Relaxed point defects in NbTi2Tc2 (R-3m)

Each is one defect in a periodic cell, named by the atoms that it adds and removes. Nearby atoms may have rearranged, and its site needn't be the most stable one. Unless it was free, the lattice is the bulk crystal's, which may come from another functional.

One Ti vacancy (Nb11Tc22Ti21), relaxed in r2SCAN:
54
Lattice="-2.1899 -1.2644 9.4061 -8.7597 2.5287 -4.7031 2.1899 -8.8505 -4.7031" pbc="T T T"
Tc -6.572 -3.771 -5.723
Nb -4.423 -5.077 -4.704
Nb -6.581 -1.257 -4.701
Tc -6.571 -6.318 -3.721
Tc -2.184 -6.326 -3.72
Tc -4.386 -2.534 -3.73
Tc -6.552 1.262 -3.72
Ti -2.199 -3.804 -2.952
Ti -4.382 -7.577 -2.945
Ti 0.115 -7.642 -2.908
Ti -6.572 -3.795 -2.945
Ti -4.37 -0.004 -2.943
Ti -8.757 0.131 -2.909
Ti -4.388 -5.062 -1.761
Ti 0.007 -5.067 -1.759
Ti -2.182 -1.269 -1.761
Ti -6.58 -1.243 -1.761
Tc -6.575 -6.322 -0.955
Tc -2.178 -6.325 -0.98
Tc -8.757 -2.509 -0.985
Tc -4.381 -2.531 -0.974
Tc 0.005 -2.513 -0.968
Tc -6.554 1.259 -1.021
Nb -8.756 -7.579 -0.002
Nb -4.379 -7.575 0.009
Nb 0.044 -7.604 -0.006
Nb -6.562 -3.796 0.006
Nb -2.176 -3.796 0.006
Nb -4.372 0.009 0.007
Nb -8.756 0.052 -0.008
Tc -2.18 -8.85 0.968
Tc -4.385 -5.067 0.988
Tc -8.759 -5.031 0.976
Tc 0.004 -5.045 0.98
Tc -6.572 -1.252 0.97
Tc -2.202 -1.274 0.981
Ti -8.762 -2.502 1.747
Ti -6.677 -6.382 1.803
Ti -2.178 -6.322 1.754
Ti -4.386 -2.539 1.755
Ti 0.008 -7.585 2.933
Ti -6.588 -3.813 2.943
Ti -2.175 -3.778 2.943
Ti -8.757 0.019 2.935
Ti -4.355 0.007 2.943
Ti -4.394 -7.582 2.95
Tc -2.178 -8.854 3.737
Tc -4.391 -5.065 3.72
Tc -6.569 -1.263 3.724
Tc -2.198 -1.268 3.678
Nb -2.194 -6.327 4.704
Nb -4.386 -2.533 4.694
Tc -2.192 -3.787 5.667
Ti -2.182 -1.258 6.447

One Nb vacancy (Nb10Tc22Ti22), relaxed in r2SCAN:
54
Lattice="-2.1899 -1.2644 9.4061 -8.7597 2.5287 -4.7031 2.1899 -8.8505 -4.7031" pbc="T T T"
Ti -6.557 -6.317 -6.512
Tc -6.554 -3.783 -5.711
Nb -4.371 -5.053 -4.731
Nb -6.555 -1.231 -4.726
Tc -6.552 -6.314 -3.768
Tc -2.173 -6.32 -3.748
Tc -4.364 -2.522 -3.742
Tc -6.59 1.278 -3.744
Ti -4.359 -7.581 -2.991
Ti 0.012 -7.596 -2.962
Ti -6.553 -3.775 -2.995
Ti -8.758 0.005 -2.964
Ti -4.355 0.008 -2.954
Ti -2.193 -3.807 -2.947
Ti 0.009 -5.058 -1.768
Ti -6.559 -1.265 -1.768
Ti -2.164 -1.263 -1.75
Ti -4.456 -5.101 -1.71
Tc -2.19 -6.321 -0.981
Tc -8.738 -2.543 -0.975
Tc -4.37 -2.537 -0.982
Tc 0.016 -2.5 -0.972
Tc -6.554 1.271 -1.008
Tc -8.731 -7.572 0.018
Nb -4.381 -7.561 0.001
Nb 0.023 -7.598 0
Nb -6.563 -3.797 0.004
Nb -2.183 -3.8 -0.012
Nb -8.756 0.022 0.001
Nb -4.356 0 -0.015
Tc -2.157 -1.251 0.947
Tc -2.167 -8.848 0.986
Tc -8.762 -5.076 0.962
Tc 0.015 -5.054 0.96
Tc -4.35 -5.043 0.985
Tc -6.562 -1.254 0.965
Ti -6.584 -6.325 1.639
Ti -2.147 -6.34 1.763
Ti -8.749 -2.481 1.758
Ti -4.376 -2.526 1.75
Ti -4.376 -7.57 2.924
Ti -6.563 -3.788 2.928
Ti -2.168 -3.793 2.946
Ti -4.371 0.005 2.943
Ti 0.124 -7.672 3.026
Ti -8.778 0.156 3.025
Tc -2.148 -8.856 3.73
Tc -4.364 -5.054 3.722
Tc -2.18 -1.262 3.71
Tc -6.569 -1.232 3.724
Nb -2.162 -6.33 4.69
Nb -4.367 -2.525 4.703
Tc -2.174 -3.781 5.692
Ti -2.181 -1.26 6.489

One Tc vacancy (Nb11Tc21Ti22), relaxed in r2SCAN:
54
Lattice="-2.1899 -1.2644 9.4061 -8.7597 2.5287 -4.7031 2.1899 -8.8505 -4.7031" pbc="T T T"
Nb -6.567 -6.319 -9.399
Ti -6.569 -6.322 -6.389
Tc -6.57 -3.776 -5.691
Nb -4.405 -5.072 -4.708
Nb -6.57 -1.278 -4.688
Tc -2.209 -6.324 -3.72
Tc -4.387 -2.544 -3.721
Tc -6.569 1.256 -3.723
Ti -4.471 -7.537 -3
Ti -6.57 -3.898 -2.999
Ti -2.192 -3.789 -2.951
Ti 0.001 -7.592 -2.943
Ti -8.761 0.005 -2.943
Ti -4.368 -0.007 -2.947
Ti -0.006 -5.061 -1.751
Ti -6.574 -1.29 -1.76
Ti -2.171 -1.252 -1.758
Ti -4.364 -5.05 -1.722
Tc -6.571 -6.322 -0.965
Tc -2.187 -6.327 -0.972
Tc -8.757 -2.523 -0.973
Tc -4.383 -2.527 -0.976
Tc -0.001 -2.528 -0.971
Tc -6.553 1.253 -0.991
Nb -4.382 -7.585 -0.003
Nb 0.022 -7.607 -0.004
Nb -6.57 -3.796 -0.004
Nb -2.185 -3.79 0.004
Nb -8.758 0.028 -0.006
Nb -4.39 0.003 0.005
Tc -2.173 -8.852 0.978
Tc -8.767 -5.052 0.978
Tc -4.374 -5.056 0.984
Tc 0.008 -5.076 0.981
Tc -2.193 -1.263 0.972
Tc -6.579 -1.248 0.977
Ti -6.579 -6.326 1.756
Ti -2.184 -6.329 1.751
Ti -8.759 -2.516 1.753
Ti -4.389 -2.524 1.752
Ti -4.401 0.017 2.941
Ti -4.379 -7.579 2.951
Ti -0.015 -7.579 2.982
Ti -6.563 -3.794 2.953
Ti -2.188 -3.796 2.951
Ti -8.763 -0.017 2.984
Tc -2.193 -8.851 3.731
Tc -4.383 -5.057 3.735
Tc -6.567 -1.263 3.731
Tc -2.208 -1.273 3.71
Nb -2.197 -6.317 4.71
Nb -4.372 -2.522 4.71
Tc -2.181 -3.774 5.682
Ti -2.103 -1.215 6.408
